Relaxed point defects in ZrP2O7 (Pa-3)

Each is one defect in a periodic cell, named by the atoms that it adds and removes. Nearby atoms may have rearranged, and its site needn't be the most stable one. Unless it was free, the lattice is the bulk crystal's, which may come from another functional.

One O vacancy (O55P16Zr8, charge +2), loosely relaxed in r2SCAN:
79
Lattice="8.4691 8.4691 0 8.4691 0 -8.4691 0 8.4691 -8.4691" pbc="T T T"
Zr 8.47 8.501 -16.874
O 9.383 7.832 -15.161
O 12.189 12.264 -14.994
P 9.394 7.521 -13.691
P 11.779 11.826 -13.613
O 8.884 6.141 -13.385
O 10.305 12.137 -13.352
O 12.093 10.377 -13.322
O 8.326 8.542 -13.087
O 10.722 7.806 -13.049
Zr 12.635 8.461 -12.688
Zr 4.345 8.456 -12.647
Zr 8.438 12.454 -12.614
O 12.542 12.694 -12.549
O 14.982 13.19 -12.358
O 6.156 9.16 -12.136
O 13.262 15.008 -12.052
P 7.635 9.228 -11.877
O 8.089 10.683 -11.892
P 13.623 13.552 -11.793
O 9.264 13.325 -10.959
O 8.995 4.813 -10.783
O 3.577 8.94 -10.804
O 12.06 8.88 -10.736
O 8.041 8.581 -10.583
O 13.493 13.189 -10.335
P 9.442 13.734 -9.493
P 3.301 9.369 -9.37
P 9.32 5.059 -9.324
P 11.808 9.367 -9.325
O 8.946 15.146 -9.29
O 12.044 10.854 -9.185
O 1.824 9.275 -9.054
O 3.873 10.731 -9.06
O 10.759 4.755 -8.975
O 10.864 13.531 -9.032
O 8.912 6.454 -8.854
O 10.43 8.947 -8.822
Zr 8.426 8.446 -8.599
O 8.534 12.77 -8.647
O 8.433 4.035 -8.515
Zr 4.234 4.237 -8.465
O 4.017 8.303 -8.457
O 12.892 8.698 -8.394
O 6.479 7.965 -8.066
O 8.021 10.415 -8.104
O 13.086 6.23 -7.953
O 6.223 12.173 -8.015
O 6.095 3.478 -7.902
O 15.093 7.741 -7.824
O 4.827 6.099 -7.735
P 7.665 11.846 -7.705
P 5.092 7.576 -7.563
O 7.961 1.842 -7.508
P 7.528 3.292 -7.473
P 13.615 7.582 -7.543
O 3.492 3.675 -6.596
O 8.83 8.264 -6.358
O 8.045 12.143 -6.267
O 7.789 3.905 -6.094
O 13.293 7.909 -6.092
O 4.858 8.04 -6.14
P 3.36 3.306 -5.14
P 9.357 8.139 -5.01
O 3.672 1.837 -4.88
O 10.719 7.742 -4.683
O 2.003 3.675 -4.578
O 4.469 4.133 -4.381
Zr 0.029 4.251 -4.279
O 8.405 8.237 -3.849
O 6.079 9.229 -3.753
O 6.677 4.925 -3.676
O 4.747 6.528 -3.679
O 8.126 10.704 -3.687
P 5.189 5.116 -3.378
P 7.423 9.487 -3.174
O 4.849 4.676 -1.977
O 7.567 9.207 -1.72
Zr 4.262 4.24 -0.026

One O vacancy (O55P16Zr8, charge +1, atomic moments summing to 0.6 μB), loosely relaxed in r2SCAN:
79
Lattice="8.4691 8.4691 0 8.4691 0 -8.4691 0 8.4691 -8.4691" pbc="T T T"
Zr 8.465 8.494 -16.905
O 9.336 7.837 -15.147
O 12.183 12.273 -14.981
P 9.389 7.524 -13.675
P 11.778 11.822 -13.602
O 8.901 6.135 -13.364
O 12.115 10.378 -13.325
O 10.303 12.11 -13.338
O 10.74 7.809 -13.076
O 8.344 8.535 -13.031
Zr 4.263 8.429 -12.668
Zr 12.664 8.465 -12.687
Zr 8.432 12.476 -12.615
O 12.535 12.689 -12.534
O 14.973 13.223 -12.364
O 6.132 9.116 -12.137
O 13.228 15.003 -12.028
O 8.028 10.705 -11.928
P 7.6 9.233 -11.85
P 13.616 13.557 -11.785
O 9.258 13.28 -10.929
O 9.005 4.787 -10.781
O 3.574 8.968 -10.793
O 12.063 8.884 -10.742
O 8.019 8.647 -10.534
O 13.501 13.18 -10.328
P 9.449 13.718 -9.478
P 3.3 9.369 -9.358
P 9.318 5.045 -9.324
P 11.81 9.364 -9.33
O 8.976 15.136 -9.286
O 12.057 10.849 -9.184
O 10.755 4.737 -8.967
O 1.824 9.295 -9.034
O 3.89 10.718 -9.015
O 10.871 13.509 -9.024
O 8.902 6.436 -8.877
O 10.436 8.952 -8.834
O 8.536 12.787 -8.606
O 8.432 4.014 -8.519
Zr 4.237 4.228 -8.462
O 3.989 8.271 -8.459
Zr 8.442 8.425 -8.508
Zr 4.255 12.704 -8.482
O 12.897 8.69 -8.403
O 6.457 7.964 -8.082
O 8.01 10.425 -8.083
O 13.072 6.223 -7.957
O 6.22 12.191 -7.998
O 6.091 3.471 -7.899
O 15.093 7.71 -7.871
O 4.827 6.086 -7.729
P 7.66 11.848 -7.684
P 5.085 7.567 -7.568
P 13.621 7.573 -7.555
O 7.943 1.825 -7.516
P 7.526 3.276 -7.475
O 3.48 3.691 -6.595
O 8.898 8.136 -6.464
O 8.03 12.145 -6.245
O 7.787 3.889 -6.1
O 13.331 7.903 -6.105
O 4.849 8.033 -6.148
P 3.361 3.311 -5.139
P 9.497 8.535 -5.137
O 3.703 1.853 -4.896
O 10.757 7.8 -4.73
O 2.009 3.673 -4.565
O 4.475 4.143 -4.387
Zr 8.487 12.696 -4.259
O 8.414 8.32 -3.975
O 6.668 4.934 -3.657
O 4.729 6.522 -3.658
O 6.083 9.185 -3.738
O 8.038 10.76 -3.635
P 5.18 5.114 -3.366
P 7.48 9.415 -3.232
O 4.834 4.659 -1.97
O 7.618 9.136 -1.761

One Zr vacancy (O56P16Zr7, charge -4), loosely relaxed in r2SCAN:
79
Lattice="8.4691 8.4691 0 8.4691 0 -8.4691 0 8.4691 -8.4691" pbc="T T T"
O 12.032 12.206 -15.042
O 8.71 8.277 -14.523
P 11.795 11.79 -13.62
P 9.311 7.641 -13.365
O 12.244 10.383 -13.348
O 10.382 12.039 -13.175
O 9.039 6.136 -13.144
O 10.821 7.846 -13.126
Zr 8.473 12.699 -12.706
O 12.701 12.722 -12.74
O 6.24 8.984 -12.329
O 15.018 13.402 -12.28
O 8.671 8.316 -12.009
O 7.981 10.754 -12.05
O 13.134 15.021 -11.998
P 13.603 13.604 -11.809
P 7.549 9.354 -11.656
O 3.795 9.035 -10.808
O 9.098 13.126 -10.818
O 8.982 4.605 -10.701
O 12.066 8.959 -10.748
O 13.389 13.111 -10.403
O 7.45 9.194 -10.142
O 9.192 6.795 -9.494
P 9.358 5.281 -9.396
P 11.658 9.393 -9.352
P 3.575 9.314 -9.304
P 9.286 13.366 -9.305
O 10.142 9.486 -9.203
O 3.811 10.827 -9.116
O 10.76 4.889 -8.967
O 12.322 10.705 -8.974
O 10.79 13.149 -9.023
O 2.418 8.719 -8.664
O 8.615 12.005 -8.671
O 8.639 14.521 -8.711
O 4.933 8.681 -8.627
Zr 4.227 4.242 -8.469
Zr 8.469 8.467 -8.471
Zr 4.238 12.704 -8.471
O 8.327 4.927 -8.268
O 14.522 8.219 -8.302
O 12.008 8.271 -8.311
O 8.257 2.411 -8.241
O 4.602 6.248 -7.97
O 6.181 12.047 -7.969
O 6.134 3.815 -7.906
O 13.125 6.117 -7.836
O 6.795 7.446 -7.748
P 7.637 3.574 -7.635
P 5.28 7.552 -7.592
P 13.37 7.63 -7.647
P 7.583 11.651 -7.543
O 7.745 10.136 -7.449
O 9.489 7.733 -6.804
O 3.539 3.837 -6.534
O 4.883 7.983 -6.192
O 7.96 12.324 -6.236
O 7.844 3.804 -6.123
O 13.164 7.907 -6.142
P 9.4 7.577 -5.289
P 3.338 3.333 -5.13
O 3.813 1.916 -4.953
O 8.967 6.178 -4.89
O 8.281 8.617 -4.932
O 1.926 3.529 -4.647
O 10.712 7.945 -4.624
O 4.245 4.212 -4.2
Zr 4.24 8.468 -4.236
Zr 12.71 8.468 -4.242
Zr 8.47 12.699 -4.235
O 6.564 4.892 -3.766
O 6.13 9.079 -3.809
O 7.906 10.797 -3.792
O 4.706 6.551 -3.596
P 7.641 9.291 -3.574
P 5.153 5.144 -3.322
O 8.247 8.655 -2.419
O 4.913 4.732 -1.899

One Zr vacancy (O56P16Zr7, charge -3, atomic moments summing to 0.8 μB), loosely relaxed in r2SCAN:
79
Lattice="8.4691 8.4691 0 8.4691 0 -8.4691 0 8.4691 -8.4691" pbc="T T T"
O 12.024 12.211 -15.044
O 8.721 8.26 -14.563
P 11.795 11.791 -13.619
P 9.308 7.643 -13.369
O 12.25 10.383 -13.353
O 9.018 6.148 -13.169
O 10.381 12.032 -13.169
O 10.81 7.86 -13.15
Zr 8.472 12.7 -12.706
O 12.7 12.724 -12.743
O 6.232 8.999 -12.33
O 15.021 13.386 -12.27
O 8.662 8.331 -12.039
O 7.977 10.764 -12.047
O 13.148 15.024 -12.012
P 13.603 13.603 -11.811
P 7.54 9.365 -11.657
O 3.774 9.015 -10.798
O 12.062 8.963 -10.757
O 9.084 13.15 -10.809
O 8.995 4.607 -10.71
O 13.375 13.121 -10.402
O 7.454 9.191 -10.147
O 9.19 6.792 -9.49
P 9.368 5.282 -9.404
P 11.659 9.399 -9.361
P 3.571 9.311 -9.304
P 9.283 13.369 -9.302
O 10.146 9.482 -9.198
O 3.792 10.817 -9.107
O 10.77 4.894 -8.973
O 12.323 10.711 -8.986
O 10.777 13.168 -9.003
O 2.383 8.726 -8.679
O 8.601 12.032 -8.663
O 8.652 14.556 -8.72
O 4.905 8.674 -8.611
Zr 4.228 4.242 -8.47
Zr 8.469 8.466 -8.473
O 8.343 4.9 -8.274
O 14.556 8.209 -8.29
O 12.034 8.277 -8.323
O 8.249 2.376 -8.231
O 4.604 6.24 -7.957
O 6.172 12.044 -7.964
O 6.149 3.792 -7.929
O 13.146 6.126 -7.843
O 6.791 7.453 -7.75
P 7.642 3.571 -7.639
P 5.279 7.546 -7.581
P 13.374 7.632 -7.649
O 7.748 10.141 -7.452
P 7.573 11.652 -7.535
O 9.484 7.74 -6.798
O 3.555 3.825 -6.537
O 13.182 7.928 -6.154
O 4.886 7.98 -6.181
O 7.948 12.321 -6.227
O 7.855 3.782 -6.133
P 9.407 7.567 -5.287
P 3.338 3.334 -5.13
O 3.797 1.913 -4.941
O 8.97 6.169 -4.894
O 8.288 8.604 -4.902
O 1.922 3.544 -4.662
O 10.719 7.933 -4.623
Zr 4.241 -0.001 -4.242
Zr 0.003 4.232 -4.233
O 4.244 4.21 -4.199
Zr 4.24 8.467 -4.233
O 6.565 4.9 -3.774
O 6.142 9.068 -3.784
O 7.928 10.783 -3.766
O 4.698 6.551 -3.59
P 7.644 9.287 -3.568
P 5.151 5.143 -3.323
O 8.237 8.668 -2.378
O 4.922 4.725 -1.898
Zr 4.237 4.235 -0.004

One P vacancy (O56P15Zr8, charge -5), loosely relaxed in r2SCAN:
79
Lattice="8.4691 8.4691 0 8.4691 0 -8.4691 0 8.4691 -8.4691" pbc="T T T"
Zr 8.5 8.504 -16.905
Zr 12.546 12.704 -16.751
O 11.349 12.61 -15.459
O 8.797 8.162 -14.878
O 12.835 9.986 -13.988
P 9.266 7.729 -13.492
O 10.735 7.857 -13.302
O 8.757 6.328 -13.175
Zr 12.72 8.638 -12.854
O 12.597 12.718 -12.86
O 9.978 11.366 -12.693
Zr 8.665 12.548 -12.693
Zr 16.879 12.748 -12.723
Zr 12.681 16.874 -12.661
O 8.602 8.737 -12.462
O 6.145 8.966 -12.296
O 14.994 13.23 -12.227
O 13.257 15.025 -12.104
P 13.459 13.471 -11.969
O 7.508 10.945 -11.787
P 7.434 9.466 -11.683
O 11.959 9.176 -10.886
O 8.884 4.621 -10.751
O 9.215 13.491 -10.781
O 3.688 8.749 -10.638
O 13.238 13.135 -10.446
O 7.586 8.996 -10.246
P 9.428 5.23 -9.475
O 10.908 5.115 -9.433
P 11.764 9.384 -9.432
O 8.976 6.672 -9.308
P 9.32 13.575 -9.3
P 3.425 9.305 -9.247
O 3.646 10.775 -9.195
O 10.302 9.271 -9.024
O 12.362 10.683 -8.927
O 10.686 13.167 -8.765
O 8.902 14.945 -8.766
O 2.052 8.868 -8.747
O 8.25 12.539 -8.736
O 12.484 8.208 -8.641
Zr 8.471 8.485 -8.455
Zr 12.748 12.684 -8.547
O 8.718 4.461 -8.284
O 6.307 3.749 -8.177
O 4.483 8.671 -8.247
O 8.131 2.046 -8.106
O 4.646 6.2 -8.148
O 14.923 8.148 -8.095
O 6.675 7.652 -7.871
O 6.042 11.916 -7.751
O 13.444 6.155 -7.712
O 7.971 10.335 -7.677
P 7.697 3.432 -7.641
P 13.564 7.634 -7.618
P 7.503 11.778 -7.554
P 5.207 7.46 -7.523
O 9.3 7.967 -6.633
O 3.784 3.756 -6.499
O 7.999 12.386 -6.255
O 7.783 3.613 -6.167
O 13.216 8.172 -6.239
O 4.985 7.445 -6.056
P 9.404 7.473 -5.197
P 3.418 3.407 -5.055
O 9.162 6.017 -5.082
O 3.645 1.923 -4.76
O 1.974 3.807 -4.741
O 10.719 7.906 -4.584
O 8.254 8.248 -4.425
O 4.355 4.176 -4.113
O 6.639 5.11 -3.788
O 8.16 10.675 -3.782
O 4.623 6.58 -3.44
O 6.189 9.125 -3.449
P 7.664 9.293 -3.376
P 5.256 5.237 -3.219
O 8.214 8.881 -2.009
O 5.113 4.719 -1.818

One P vacancy (O56P15Zr8, charge -4, atomic moments summing to 0.8 μB), loosely relaxed in r2SCAN:
79
Lattice="8.4691 8.4691 0 8.4691 0 -8.4691 0 8.4691 -8.4691" pbc="T T T"
Zr 8.5 8.498 -16.895
Zr 12.498 12.7 -16.693
O 11.3 12.603 -15.381
O 8.843 8.113 -14.889
O 12.661 10 -13.929
P 9.301 7.652 -13.51
O 10.772 7.729 -13.307
O 8.732 6.282 -13.191
O 9.958 11.322 -12.762
O 12.485 12.82 -12.798
Zr 4.259 8.442 -12.657
Zr 8.551 12.71 -12.728
Zr 16.853 12.733 -12.731
O 8.659 8.669 -12.465
O 6.197 9.097 -12.345
O 14.952 13.194 -12.25
O 13.331 15.083 -12.08
P 13.442 13.516 -11.945
O 7.78 10.929 -11.842
P 7.521 9.46 -11.716
O 11.945 9.145 -10.889
O 8.867 4.629 -10.758
O 9.171 13.448 -10.818
O 3.735 8.792 -10.639
O 13.249 13.191 -10.419
O 7.607 9.012 -10.273
P 9.416 5.234 -9.485
O 10.895 5.09 -9.413
P 11.764 9.386 -9.435
O 8.987 6.683 -9.323
P 9.284 13.564 -9.325
P 3.427 9.308 -9.239
O 3.607 10.781 -9.142
O 10.304 9.28 -9.017
O 12.359 10.698 -8.96
O 2.051 8.832 -8.78
O 8.217 12.539 -8.75
O 10.659 13.171 -8.812
O 8.87 14.944 -8.83
O 12.496 8.229 -8.631
Zr 8.474 8.493 -8.468
Zr 12.722 12.692 -8.547
O 8.688 4.477 -8.291
O 6.287 3.741 -8.172
O 4.481 8.672 -8.234
O 4.616 6.198 -8.096
O 14.934 8.131 -8.075
O 8.134 2.052 -8.037
O 6.68 7.62 -7.941
O 13.413 6.157 -7.716
O 7.936 10.327 -7.696
O 6.015 11.926 -7.72
P 7.68 3.449 -7.64
P 13.566 7.633 -7.61
P 7.479 11.774 -7.556
P 5.224 7.463 -7.529
O 9.313 7.985 -6.622
O 3.749 3.759 -6.51
O 8.008 12.37 -6.265
O 7.766 3.692 -6.16
O 13.227 8.173 -6.228
O 5.079 7.495 -6.049
P 9.432 7.523 -5.186
P 3.395 3.404 -5.068
O 9.154 6.052 -5.062
O 3.625 1.922 -4.777
O 1.97 3.818 -4.72
O 10.758 7.893 -4.573
O 8.292 8.266 -4.392
Zr 4.258 8.61 -4.378
O 4.378 4.156 -4.14
O 6.67 4.988 -3.788
O 8.17 10.683 -3.763
O 6.192 9.137 -3.478
O 4.722 6.534 -3.426
P 7.662 9.31 -3.358
P 5.256 5.157 -3.205
O 8.185 8.91 -1.983
O 5.141 4.621 -1.82

One interstitial Zr atom (O56P16Zr9, charge +4), relaxed in r2SCAN:
81
Lattice="8.4691 8.4691 0 8.4691 0 -8.4691 0 8.4691 -8.4691" pbc="T T T"
Zr 10.291 10.407 -15.46
O 11.6 12.238 -15.013
O 9.235 8.682 -14.761
O 8.858 6.304 -13.771
O 11.723 10.313 -13.656
P 9.356 7.699 -13.516
P 11.737 11.879 -13.503
O 10.795 7.745 -13.067
O 13.023 12.451 -12.885
Zr 8.468 4.351 -12.813
O 10.505 12.295 -12.761
Zr 8.463 12.75 -12.576
O 8.455 8.306 -12.393
O 7.981 10.751 -12.257
O 6.086 9.068 -12.145
O 15.106 13.499 -12.103
O 13.023 14.916 -12.144
P 13.633 13.575 -11.81
P 7.508 9.398 -11.729
O 9.351 4.895 -11.016
O 12.046 9.061 -10.849
O 3.407 9.13 -10.682
O 8.967 13.199 -10.696
O 13.277 13.072 -10.432
O 7.716 9.232 -10.245
P 9.472 5.301 -9.572
P 11.822 9.387 -9.386
O 9.151 6.745 -9.338
P 3.361 9.241 -9.208
P 9.324 13.441 -9.239
O 10.803 4.871 -8.969
O 10.373 9.346 -8.986
O 12.502 10.676 -8.993
O 10.755 13.142 -8.891
O 8.926 14.891 -8.896
O 8.337 4.484 -8.779
O 12.543 8.199 -8.598
O 4.548 8.463 -8.609
O 3.367 10.679 -8.571
Zr 12.732 4.349 -8.468
O 2.028 8.787 -8.515
Zr 4.297 4.162 -8.442
Zr 8.532 8.521 -8.449
O 8.362 12.527 -8.433
O 8.512 2.014 -8.311
O 14.956 7.998 -7.972
O 5.996 11.885 -7.975
O 4.765 6.093 -7.857
O 6.383 3.437 -7.754
P 7.86 3.37 -7.808
O 6.723 7.658 -7.81
O 13.341 6.097 -7.679
O 7.881 10.272 -7.555
P 5.26 7.485 -7.536
P 13.524 7.607 -7.541
P 7.425 11.698 -7.471
O 9.348 7.837 -6.66
O 8.698 3.445 -6.477
O 3.761 3.695 -6.537
O 4.804 7.972 -6.173
O 13.211 8.098 -6.16
O 7.568 12.294 -6.098
P 3.281 3.331 -5.152
P 9.343 7.562 -5.18
O 1.805 3.601 -4.985
O 8.826 6.163 -4.85
O 3.681 1.93 -4.753
O 8.295 8.588 -4.575
O 10.686 7.836 -4.537
Zr 4.245 8.387 -4.196
Zr 12.625 8.475 -4.193
O 3.983 4.338 -4.146
O 6.456 4.701 -3.865
O 6.073 9.277 -3.776
O 8.021 10.872 -3.571
O 4.827 6.571 -3.509
P 7.552 9.448 -3.502
P 5.085 5.083 -3.345
O 7.907 8.802 -2.121
O 4.898 4.668 -1.884
Zr 8.31 8.3 -0.26

One interstitial Zr atom (O56P16Zr9, charge +3, atomic moments summing to 0.7 μB), loosely relaxed in r2SCAN:
81
Lattice="8.4691 8.4691 0 8.4691 0 -8.4691 0 8.4691 -8.4691" pbc="T T T"
Zr 10.383 10.393 -15.478
O 11.688 12.301 -15.015
O 9.053 8.528 -14.898
O 8.872 6.232 -13.726
P 9.309 7.666 -13.609
O 11.835 10.377 -13.604
P 11.774 11.929 -13.511
O 10.766 7.814 -13.222
O 13.041 12.523 -12.859
O 10.521 12.341 -12.796
Zr 16.921 12.788 -12.778
Zr 8.454 12.737 -12.623
O 8.458 8.307 -12.458
O 6.101 9.074 -12.183
O 7.999 10.749 -12.194
O 15.12 13.549 -12.095
O 13.039 14.961 -12.111
P 13.648 13.616 -11.795
P 7.523 9.373 -11.744
O 9.285 4.835 -10.954
O 11.987 9.04 -10.87
O 3.485 9.151 -10.722
O 8.942 13.195 -10.698
O 13.307 13.113 -10.414
O 7.721 9.142 -10.266
P 9.469 5.273 -9.525
P 11.802 9.381 -9.404
O 9.17 6.728 -9.319
P 9.331 13.449 -9.254
P 3.406 9.223 -9.245
O 10.845 4.885 -9.007
O 10.36 9.351 -8.973
O 12.49 10.673 -9.032
O 10.775 13.165 -8.936
O 8.911 14.881 -8.876
O 4.602 8.431 -8.661
O 8.399 4.494 -8.639
O 12.526 8.195 -8.621
O 2.08 8.743 -8.605
O 3.45 10.654 -8.604
Zr 12.737 4.329 -8.479
Zr 4.314 4.16 -8.447
Zr 8.531 8.495 -8.445
O 8.432 12.502 -8.399
O 8.441 2.015 -8.21
O 14.931 7.991 -7.987
O 6.036 11.914 -8.002
O 6.344 3.484 -7.793
O 4.746 6.088 -7.825
O 6.742 7.602 -7.813
P 7.83 3.373 -7.706
O 13.328 6.093 -7.701
P 13.51 7.599 -7.564
O 7.867 10.253 -7.578
P 5.271 7.477 -7.547
P 7.449 11.691 -7.475
O 3.711 3.709 -6.551
O 9.33 7.867 -6.627
O 8.496 3.487 -6.312
O 4.834 8.013 -6.197
O 13.182 8.086 -6.183
O 7.576 12.248 -6.084
P 3.267 3.329 -5.16
P 9.334 7.582 -5.147
O 1.791 3.567 -4.955
O 3.693 1.929 -4.795
O 8.817 6.186 -4.824
O 10.688 7.847 -4.524
O 8.304 8.611 -4.522
Zr 4.213 8.427 -4.237
Zr 12.634 8.487 -4.206
O 3.973 4.321 -4.149
O 6.443 4.727 -3.909
O 6.061 9.231 -3.719
O 4.774 6.577 -3.565
O 7.964 10.872 -3.528
P 5.077 5.101 -3.371
P 7.537 9.432 -3.426
O 7.916 8.816 -2.056
O 4.915 4.694 -1.908
Zr 8.342 8.316 -0.146

One interstitial P atom (O56P17Zr8, charge +3), loosely relaxed in r2SCAN:
81
Lattice="8.4691 8.4691 0 8.4691 0 -8.4691 0 8.4691 -8.4691" pbc="T T T"
P 9.859 9.863 -15.542
O 9.213 8.385 -15.073
O 12.23 12.207 -14.961
O 9.021 6.237 -13.749
P 9.301 7.682 -13.554
P 11.9 11.901 -13.509
O 10.458 12.248 -13.175
O 12.231 10.461 -13.149
O 10.626 8.092 -13.018
Zr 8.473 4.336 -12.785
O 8.096 8.32 -12.83
Zr 12.723 8.494 -12.657
Zr 4.152 8.473 -12.605
O 12.812 12.826 -12.631
O 8.05 10.747 -12.268
O 15.13 13.607 -12.22
O 5.983 9.31 -12.051
P 7.469 9.424 -11.818
O 13.186 15.132 -11.799
P 13.713 13.716 -11.698
O 9.312 4.889 -10.956
O 3.171 9.009 -10.708
O 9.101 13.045 -10.731
O 12.26 8.76 -10.649
O 7.864 8.998 -10.432
O 13.588 13.168 -10.292
P 9.426 5.129 -9.472
P 3.37 9.301 -9.265
P 11.786 9.359 -9.341
P 9.489 13.458 -9.341
O 12.203 10.805 -9.215
O 8.984 6.511 -9.079
O 10.324 9.14 -9.067
O 8.948 14.902 -9.097
O 10.957 13.419 -9.045
O 10.755 4.699 -8.892
O 3.903 10.631 -8.871
O 8.341 4.103 -8.839
O 4.098 8.103 -8.619
O 1.855 9.217 -8.556
Zr 4.336 4.153 -8.464
Zr 8.448 8.451 -8.495
Zr 4.285 12.717 -8.446
O 8.776 12.573 -8.286
O 6.281 12.222 -8.174
O 12.536 8.616 -8.145
O 14.89 7.854 -8.003
O 6.242 3.205 -7.923
O 6.502 7.881 -7.949
O 13.065 6.189 -7.813
O 7.906 10.327 -7.795
O 8.378 1.863 -7.722
P 7.687 3.387 -7.637
O 4.891 5.991 -7.645
P 7.595 11.78 -7.567
P 5.119 7.477 -7.523
P 13.459 7.588 -7.44
O 3.629 3.626 -6.613
O 9.138 7.893 -6.618
O 8.095 3.919 -6.311
O 4.666 8.053 -6.199
O 7.696 12.188 -6.117
O 13.439 7.892 -5.974
P 3.281 3.281 -5.183
P 9.373 7.597 -5.162
O 3.6 1.839 -4.862
O 1.842 3.615 -4.862
O 10.827 7.689 -4.767
O 8.755 6.295 -4.697
O 8.672 8.801 -4.381
O 4.18 4.167 -4.254
Zr 8.495 4.288 -4.218
O 6.218 9.091 -3.919
O 6.53 4.77 -3.746
O 4.725 6.527 -3.717
P 7.601 9.491 -3.495
O 7.882 10.961 -3.514
P 5.092 5.091 -3.378
O 7.844 8.939 -2.054
O 4.785 4.749 -1.93
Zr 8.168 8.176 -0.306

One interstitial P atom (O56P17Zr8, charge +2, atomic moments summing to 0.8 μB), loosely relaxed in r2SCAN:
81
Lattice="8.4691 8.4691 0 8.4691 0 -8.4691 0 8.4691 -8.4691" pbc="T T T"
P 9.737 9.733 -15.664
O 12.225 12.197 -14.969
O 9.158 8.221 -14.942
O 9.079 6.139 -13.576
P 9.33 7.601 -13.454
P 11.888 11.89 -13.52
O 12.221 10.453 -13.152
O 10.45 12.245 -13.182
O 10.664 8.023 -12.939
O 8.15 8.224 -12.66
Zr 12.728 8.484 -12.663
Zr 16.933 12.738 -12.738
O 12.805 12.813 -12.64
O 8.105 10.707 -12.273
O 15.126 13.575 -12.207
O 6.022 9.305 -12.097
P 7.494 9.41 -11.788
O 13.201 15.126 -11.836
P 13.705 13.706 -11.708
O 9.3 4.837 -10.914
O 3.345 9.075 -10.811
O 9.032 13.054 -10.722
O 12.276 8.77 -10.645
O 7.8 9.064 -10.355
O 13.557 13.185 -10.297
P 9.41 5.152 -9.444
P 3.473 9.334 -9.35
P 11.799 9.377 -9.343
P 9.441 13.489 -9.341
O 12.226 10.819 -9.219
O 9.062 6.583 -9.136
O 10.326 9.19 -9.086
O 10.923 13.423 -9.107
O 8.93 14.904 -9.05
O 3.987 10.674 -8.944
O 8.238 4.271 -8.778
O 10.715 4.676 -8.84
O 4.283 8.166 -8.728
O 1.992 9.165 -8.721
Zr 4.271 4.2 -8.471
Zr 8.477 8.477 -8.466
Zr 4.281 12.724 -8.456
O 8.786 12.55 -8.282
O 6.286 12.242 -8.166
O 12.51 8.623 -8.137
O 14.884 7.895 -8.041
O 6.14 3.372 -7.86
O 13.063 6.199 -7.874
O 6.582 7.817 -7.867
O 8.208 1.987 -7.775
O 7.889 10.331 -7.75
O 4.841 6.033 -7.655
P 7.603 3.478 -7.605
P 7.594 11.795 -7.55
P 5.147 7.505 -7.54
P 13.487 7.592 -7.492
O 3.495 3.7 -6.631
O 9.19 7.877 -6.615
O 8.024 3.988 -6.267
O 4.647 8.109 -6.243
O 7.694 12.211 -6.104
O 13.455 7.841 -6.011
P 3.253 3.256 -5.209
P 9.39 7.594 -5.148
O 3.675 1.823 -4.99
O 1.821 3.484 -4.788
O 8.765 6.297 -4.683
O 10.839 7.687 -4.741
O 8.674 8.807 -4.405
O 4.152 4.146 -4.278
Zr 8.483 4.283 -4.212
Zr 12.669 8.467 -4.203
O 6.226 9.023 -3.913
O 6.504 4.728 -3.756
O 4.716 6.502 -3.757
P 7.601 9.441 -3.466
O 7.823 10.926 -3.507
P 5.068 5.069 -3.4
O 7.886 8.914 -2.057
O 4.742 4.742 -1.955
Zr 8.244 8.252 -0.23

O in place of one Zr atom (O57P16Zr7, charge +2, atomic moments summing to 1.7 μB), loosely relaxed in r2SCAN:
80
Lattice="8.4691 8.4691 0 8.4691 0 -8.4691 0 8.4691 -8.4691" pbc="T T T"
O 15.549 15.808 -15.677
O 12.033 12.172 -15.122
O 7.958 8.292 -14.865
O 8.735 6.134 -13.675
P 11.778 11.837 -13.669
P 8.867 7.622 -13.649
O 10.276 8.153 -13.592
O 12.15 10.404 -13.308
O 10.353 12.131 -13.245
O 12.734 12.782 -12.86
Zr 12.508 8.453 -12.767
Zr 4.132 8.476 -12.57
O 8.101 8.123 -12.374
O 7.964 10.646 -12.167
O 15.03 13.338 -12.129
O 13.202 15.053 -11.994
O 5.946 9.209 -11.81
P 13.574 13.599 -11.809
P 7.437 9.341 -11.59
O 9.23 4.896 -10.928
O 8.961 12.94 -10.808
O 12.206 8.805 -10.68
O 3.314 8.963 -10.699
O 13.194 13.094 -10.437
O 7.88 9.097 -10.165
O 15.754 9.326 -10.229
O 8.378 1.63 -9.574
O 9.259 14.97 -9.596
P 9.536 5.25 -9.492
P 9.381 13.429 -9.447
P 3.435 9.432 -9.276
P 12.125 9.196 -9.205
O 3.732 10.904 -9.173
O 10.989 5.103 -9.113
O 8.967 6.577 -9.052
O 12.434 10.664 -8.969
O 10.744 13.061 -8.949
O 8.811 4.12 -8.603
O 4.614 8.668 -8.59
O 10.795 8.774 -8.598
O 2.124 9.048 -8.553
Zr 4.286 4.209 -8.473
O 13.387 8.437 -8.455
Zr 4.352 12.768 -8.507
O 8.339 12.988 -8.37
O 6.337 3.796 -8.27
Zr 8.641 8.5 -8.306
O 7.96 1.806 -8.228
O 6.167 11.856 -8.104
O 4.747 6.22 -7.969
O 8.297 10.508 -7.879
P 7.701 3.382 -7.833
O 6.716 7.815 -7.749
O 13.533 6.108 -7.63
P 5.229 7.604 -7.575
P 7.588 11.813 -7.594
P 13.906 7.518 -7.277
O 3.826 3.798 -6.477
O 7.93 3.469 -6.357
O 8.998 8.136 -6.281
O 4.714 8.003 -6.196
O 7.659 12.185 -6.136
O 13.428 8.069 -5.978
P 3.305 3.306 -5.138
O 3.597 1.84 -4.903
O 1.84 3.634 -4.928
P 9.283 7.526 -4.93
O 8.824 6.086 -4.842
O 10.73 7.701 -4.541
Zr 8.378 4.107 -4.364
Zr 8.434 12.735 -4.319
O 4.073 4.052 -3.977
O 6.447 4.809 -3.987
O 6.04 9.04 -3.859
O 4.541 6.49 -3.804
O 8.437 8.316 -3.803
O 7.944 10.764 -3.719
P 5.077 5.121 -3.402
P 7.405 9.414 -3.381
O 5.051 4.904 -1.903
